Relaxed point defects in KBaVO4 (Pnma)

Each is one defect in a periodic cell, named by the atoms that it adds and removes. Nearby atoms may have rearranged, and its site needn't be the most stable one. Unless it was free, the lattice is the bulk crystal's, which may come from another functional.

F in place of one O atom (Ba8FK8O31V8, charge +1), relaxed in r2SCAN:
56
Lattice="7.775 -5.885 0 7.775 5.885 0 0 0 10.3893" pbc="T T T"
O 3.961 1.274 0.746
O 9.258 4.391 0.738
K 9.028 -4.475 0.768
O 9.269 -1.488 0.764
V 5.663 1.421 0.84
K 9.031 1.421 0.758
O 11.81 1.331 0.855
V 13.521 1.442 0.902
O 6.222 -2.993 1.689
O 6.252 0.055 1.69
O 6.102 2.872 1.651
O 14.112 0.077 1.752
Ba 3.959 -1.466 1.989
Ba 11.749 -1.368 2
Ba 7.818 4.231 3.127
Ba 7.827 -1.388 3.154
O 10.151 -3.033 3.518
O 2.193 0.109 3.495
O 10.186 2.894 3.545
O 10.092 0.063 3.551
V 9.581 -4.377 4.334
F 7.763 -4.172 4.435
O 5.363 -1.481 4.421
O 13.125 -1.51 4.435
K 5.178 1.522 4.385
V 9.597 1.5 4.352
K 12.815 1.525 4.409
O 7.882 1.592 4.372
O 7.696 -1.346 5.946
O 2.437 1.474 5.894
O 7.709 4.753 5.883
V 5.983 -1.454 6.031
O 10.198 1.488 5.965
V 6.014 4.484 6.023
K 2.644 -1.46 6.068
K 10.456 -1.363 6.066
O 5.391 -0.061 6.84
O 13.136 -0.042 6.838
O 5.531 -2.888 6.864
O 5.651 3.042 6.889
Ba 7.744 1.357 7.222
Ba 7.691 -4.483 7.314
Ba 11.628 1.527 8.41
Ba 3.878 1.55 8.361
O 9.302 -2.896 8.7
O 1.692 -0.065 8.687
O 9.438 -0.077 8.724
O 9.271 3.005 8.686
V 2.111 -1.514 9.519
V 9.89 -1.519 9.542
O 3.815 -1.691 9.599
O 11.598 -1.638 9.608
K 6.554 -1.526 9.569
O 6.315 1.427 9.634
K 6.558 4.324 9.56
O 6.346 -4.458 9.668

F in place of one O atom (Ba8FK8O31V8, charge -1), loosely relaxed in r2SCAN:
56
Lattice="7.775 -5.885 0 7.775 5.885 0 0 0 10.3893" pbc="T T T"
O 9.235 -1.511 0.705
O 4 1.301 0.726
O 9.23 4.331 0.73
O 11.74 1.216 0.762
V 5.708 1.418 0.816
K 9.033 1.375 0.819
K 9.013 -4.482 0.858
V 13.442 1.39 0.884
O 6.169 2.872 1.604
O 6.077 -3.021 1.668
O 6.305 0.056 1.667
O 14.038 0.048 1.77
Ba 11.692 -1.511 2.017
Ba 3.935 -1.34 2.05
Ba 7.794 -1.589 3.21
Ba 7.834 4.277 3.157
O 9.998 -2.953 3.364
O 2.076 -0.043 3.366
O 10.041 0.047 3.513
O 10.276 2.844 3.511
V 2.313 1.435 4.223
V 9.639 1.493 4.342
K 12.752 1.467 4.318
O 7.947 1.713 4.41
O 13.117 -1.524 4.457
O 5.305 -1.415 4.525
K 5.426 1.473 4.481
F 7.26 -3.665 4.697
O 7.702 4.658 5.925
K 10.401 -1.48 5.964
K 2.67 -1.415 6.009
O 7.701 -1.14 6.016
O 2.519 1.456 5.958
O 10.26 1.452 5.952
V 6.002 4.469 6.047
V 6.005 -1.418 6.106
O 13.164 -0.026 6.839
O 5.399 -0.042 6.927
O 5.625 3.052 6.944
O 5.589 -2.811 7.028
Ba 7.798 -4.467 7.078
Ba 7.766 1.387 7.224
Ba 3.834 1.543 8.336
Ba 11.656 1.526 8.382
O 9.271 -2.857 8.636
O 1.655 -0.077 8.729
O 9.458 -0.044 8.718
O 9.323 2.997 8.656
V 2.116 -1.525 9.529
V 9.885 -1.512 9.501
O 11.592 -1.677 9.583
O 3.822 -1.649 9.63
K 6.55 -1.587 9.572
O 6.348 1.42 9.606
K 6.562 4.364 9.554
O 6.334 -4.501 9.681

F in place of one O atom (Ba8FK8O31V8, atomic moments summing to 0.9 μB), relaxed in r2SCAN:
56
Lattice="7.775 -5.885 0 7.775 5.885 0 0 0 10.3893" pbc="T T T"
O 9.255 -1.427 0.73
O 3.991 1.292 0.74
K 9.062 -4.455 0.846
O 11.796 1.291 0.827
V 5.695 1.419 0.823
K 9.039 1.411 0.79
O 9.268 4.348 0.754
V 13.506 1.407 0.897
O 6.29 0.038 1.644
O 6.2 -3.033 1.7
O 14.102 0.038 1.74
O 6.154 2.855 1.65
Ba 11.719 -1.452 2.018
Ba 3.97 -1.433 2.011
Ba 7.879 4.261 3.147
Ba 7.852 -1.453 3.173
O 10.027 -3.046 3.326
O 2.309 0.002 3.489
O 10.233 2.85 3.521
O 10.09 0.041 3.551
V 9.612 -4.425 4.306
V 9.617 1.486 4.35
O 5.389 -1.475 4.443
O 13.135 -1.501 4.426
K 5.137 1.503 4.377
K 12.877 1.542 4.391
O 7.903 1.625 4.375
F 7.751 -3.93 4.585
O 7.706 4.683 5.908
K 2.675 -1.409 6.01
K 10.431 -1.445 6.003
O 7.706 -1.225 5.995
O 2.386 1.437 5.965
O 10.221 1.483 5.963
V 6.004 4.474 6.022
V 6.004 -1.422 6.054
O 13.153 -0.033 6.828
O 5.576 -2.859 6.899
O 5.371 -0.043 6.851
O 5.599 3.041 6.879
Ba 7.741 1.393 7.202
Ba 7.741 -4.493 7.272
Ba 3.839 1.549 8.337
Ba 11.642 1.536 8.385
O 9.271 -2.874 8.71
O 1.667 -0.071 8.743
O 9.453 -0.053 8.686
O 9.286 2.998 8.688
V 2.118 -1.526 9.535
V 9.886 -1.491 9.519
O 3.825 -1.677 9.601
O 11.593 -1.643 9.593
K 6.566 -1.547 9.573
O 6.326 1.446 9.607
K 6.562 4.338 9.573
O 6.34 -4.473 9.668
